Relaxed structures from a DFT study of CI adsorbed on Ru(0001)

They can include metastable forms and reference structures, such as a clean host or a free molecule. Learned potentials proposed many of the starting structures, and made any amorphous part.

A slab (CIRu64), relaxed in rev-vdW-DF2 with the first 32 atoms held:
66
Lattice="10.8425 0 0 -5.4212 9.3898 0 0 0 22.5" pbc="T T F"
Ru 0 1.565 6
Ru 2.711 1.565 6
Ru 5.421 1.565 6
Ru 8.132 1.565 6
Ru -1.355 3.912 6
Ru 1.355 3.912 6
Ru 4.066 3.912 6
Ru 6.777 3.912 6
Ru -2.711 6.26 6
Ru 0 6.26 6
Ru 2.711 6.26 6
Ru 5.421 6.26 6
Ru -4.066 8.607 6
Ru -1.355 8.607 6
Ru 1.355 8.607 6
Ru 4.066 8.607 6
Ru 1.355 0.783 8.138
Ru 4.066 0.783 8.138
Ru 6.777 0.783 8.138
Ru 9.487 0.783 8.138
Ru 0 3.13 8.138
Ru 2.711 3.13 8.138
Ru 5.421 3.13 8.138
Ru 8.132 3.13 8.138
Ru -1.355 5.477 8.138
Ru 1.355 5.477 8.138
Ru 4.066 5.477 8.138
Ru 6.777 5.477 8.138
Ru -2.711 7.825 8.138
Ru 0 7.825 8.138
Ru 2.711 7.825 8.138
Ru 5.421 7.825 8.138
Ru 0.006 1.561 10.268
Ru 2.716 1.563 10.268
Ru 5.43 1.57 10.277
Ru 8.132 1.568 10.28
Ru -1.358 3.911 10.279
Ru 1.363 3.91 10.265
Ru 4.081 3.907 10.278
Ru 6.783 3.908 10.251
Ru -2.711 6.25 10.277
Ru 5.434 6.249 10.279
Ru 0.014 6.26 10.268
Ru 2.709 6.261 10.269
Ru -4.061 8.603 10.268
Ru -1.348 8.603 10.264
Ru 1.362 8.595 10.268
Ru 4.072 8.601 10.265
Ru 6.777 0.73 12.329
Ru 1.359 0.781 12.329
Ru 4.074 0.788 12.333
Ru 9.479 0.79 12.333
Ru -0.011 3.133 12.333
Ru 2.723 3.131 12.334
Ru -1.309 5.503 12.329
Ru 1.355 5.46 12.331
Ru 4.027 5.5 12.329
Ru -2.711 7.815 12.333
Ru -0.006 7.828 12.329
Ru 2.726 7.833 12.331
Ru 5.426 7.814 12.334
Ru 5.338 3.079 12.415
Ru 8.215 3.082 12.409
Ru 6.779 5.575 12.417
C 6.78 3.909 13.517
I 6.706 3.963 15.64

A slab (CIRu64), relaxed in rev-vdW-DF2 with the first 32 atoms held:
66
Lattice="10.8425 0 0 -5.4212 9.3898 0 0 0 22.5" pbc="T T F"
Ru 0 1.565 6
Ru 2.711 1.565 6
Ru 5.421 1.565 6
Ru 8.132 1.565 6
Ru -1.355 3.912 6
Ru 1.355 3.912 6
Ru 4.066 3.912 6
Ru 6.777 3.912 6
Ru -2.711 6.26 6
Ru 0 6.26 6
Ru 2.711 6.26 6
Ru 5.421 6.26 6
Ru -4.066 8.607 6
Ru -1.355 8.607 6
Ru 1.355 8.607 6
Ru 4.066 8.607 6
Ru 1.355 0.783 8.138
Ru 4.066 0.783 8.138
Ru 6.777 0.783 8.138
Ru 9.487 0.783 8.138
Ru 0 3.13 8.138
Ru 2.711 3.13 8.138
Ru 5.421 3.13 8.138
Ru 8.132 3.13 8.138
Ru -1.355 5.477 8.138
Ru 1.355 5.477 8.138
Ru 4.066 5.477 8.138
Ru 6.777 5.477 8.138
Ru -2.711 7.825 8.138
Ru 0 7.825 8.138
Ru 2.711 7.825 8.138
Ru 5.421 7.825 8.138
Ru 4.07 3.898 10.233
Ru -4.052 8.611 10.233
Ru 1.352 8.609 10.231
Ru 0.009 1.557 10.268
Ru 2.715 1.563 10.271
Ru 5.43 1.561 10.274
Ru 8.134 1.557 10.268
Ru -1.349 3.909 10.263
Ru 1.367 3.908 10.268
Ru 6.777 3.907 10.268
Ru -2.705 6.262 10.268
Ru 0.008 6.262 10.268
Ru 2.722 6.258 10.282
Ru 5.422 6.26 10.28
Ru -1.347 8.602 10.274
Ru 4.073 8.598 10.282
Ru 1.349 0.774 12.327
Ru 4.067 0.782 12.331
Ru 6.788 0.776 12.327
Ru 9.492 0.821 12.335
Ru 0 3.13 12.326
Ru 2.715 3.14 12.327
Ru 5.421 3.141 12.326
Ru 8.132 3.129 12.327
Ru -1.354 5.478 12.327
Ru 1.325 5.454 12.335
Ru 6.811 5.457 12.333
Ru -2.72 7.819 12.326
Ru 0.011 7.818 12.327
Ru 4.071 5.471 12.433
Ru 2.706 7.828 12.425
Ru 5.429 7.824 12.433
C 4.063 7.044 13.694
I 4.075 7.034 15.795
